Relaxed structures from a DFT study of atomic F adsorbed on hydroxylated wurtzite ZnO(0001), with 5.6 bridging OH per nm²

They can include metastable forms and reference structures, such as a clean host or a free molecule. Learned potentials proposed many of the starting structures, and made any amorphous part.

A slab (FH12O54Zn48, net moment 1 μB), relaxed in r2SCAN+rVV10 with the first 54 atoms held:
115
Lattice="11.174 0 0 -5.587 9.677 0 0 0 29" pbc="T T F"
H 0.863 1.576 5
H 6.45 1.576 5
H 0.863 4.802 5
H 6.45 4.801 5
H 0.863 8.027 5
H 6.45 8.027 5
O 0.86 1.577 5.964
O 6.447 1.577 5.964
O 3.672 3.197 5.997
O 9.259 3.197 5.997
O 0.86 4.803 5.964
O 6.447 4.803 5.964
O -1.915 6.423 5.997
O 3.672 6.423 5.997
O 0.86 8.028 5.964
O 6.447 8.029 5.964
O -1.915 9.648 5.997
O 3.672 9.649 5.997
Zn 4.475 1.585 6.592
Zn 10.062 1.585 6.592
Zn 1.898 3.19 6.626
Zn 7.486 3.19 6.626
Zn -1.112 4.81 6.592
Zn 4.475 4.81 6.592
Zn -3.688 6.416 6.626
Zn 1.899 6.416 6.626
Zn -1.112 8.036 6.592
Zn 4.475 8.036 6.592
Zn -3.688 9.642 6.626
Zn 1.898 9.642 6.626
O 4.606 1.587 8.586
O 10.193 1.587 8.586
O 1.752 3.179 8.559
O 7.339 3.179 8.559
O -0.981 4.812 8.586
O 4.606 4.812 8.586
O 1.752 6.405 8.559
O 7.339 6.405 8.559
O -0.981 8.038 8.586
O 4.606 8.038 8.586
O -3.836 9.63 8.559
O 1.752 9.63 8.559
Zn 3.638 3.2 9.166
Zn 9.225 3.2 9.166
Zn -1.949 6.425 9.166
Zn 3.638 6.425 9.166
Zn -1.949 9.651 9.166
Zn 3.638 9.651 9.166
Zn 0.864 1.565 9.272
Zn 6.451 1.565 9.272
Zn 0.864 4.791 9.272
Zn 6.451 4.79 9.272
Zn 0.864 8.016 9.272
Zn 6.451 8.016 9.272
O 3.582 3.171 11.136
O 9.169 3.215 11.136
O -2.001 6.426 11.115
O 3.6 6.427 11.131
O -2.001 9.638 11.115
O 3.599 9.636 11.131
O 0.876 1.596 11.217
O 6.457 1.564 11.238
O 0.871 4.812 11.238
O 6.463 4.78 11.217
O 0.891 8.026 11.224
O 6.487 8.027 11.212
Zn 4.539 1.552 11.74
Zn 10.136 1.59 11.677
Zn -1.048 4.835 11.74
Zn 4.549 4.796 11.677
Zn -1.036 8.032 11.701
Zn 4.585 8.032 11.72
Zn 7.362 6.403 11.941
Zn -3.812 9.651 11.941
Zn 1.769 3.199 11.96
Zn 7.356 3.178 11.96
Zn 1.787 6.42 11.957
Zn 1.787 9.633 11.957
O 10.1 1.61 13.596
O 4.512 4.775 13.596
O -1.008 8.031 13.603
O 4.652 8.031 13.64
O 4.486 1.502 13.664
O -1.101 4.882 13.664
O 1.767 0.059 13.881
O 7.354 6.322 13.881
O 1.855 6.43 13.947
O 1.854 9.627 13.947
O 7.366 3.145 13.962
O 1.779 3.235 13.962
Zn 3.699 3.159 14.306
Zn 9.286 3.225 14.306
Zn 3.775 6.436 14.308
Zn 3.774 9.626 14.308
Zn -1.94 6.531 14.471
Zn -1.94 9.531 14.472
Zn 6.246 1.535 14.593
Zn 0.664 1.597 14.559
Zn 0.659 4.847 14.593
Zn 6.251 4.785 14.558
Zn 0.71 8.029 14.578
Zn 6.429 8.029 14.723
O -0.317 3.196 15.688
O 5.27 3.189 15.687
O -0.18 6.425 15.711
O 5.314 6.386 15.701
O -0.181 9.638 15.712
O 5.313 9.676 15.702
F -2.868 8.03 15.753
H -0.443 3.184 16.64
H 5.143 3.206 16.639
H 10.779 0.046 16.654
H 5.193 6.341 16.653
H -0.313 6.472 16.661
H -0.314 9.592 16.662
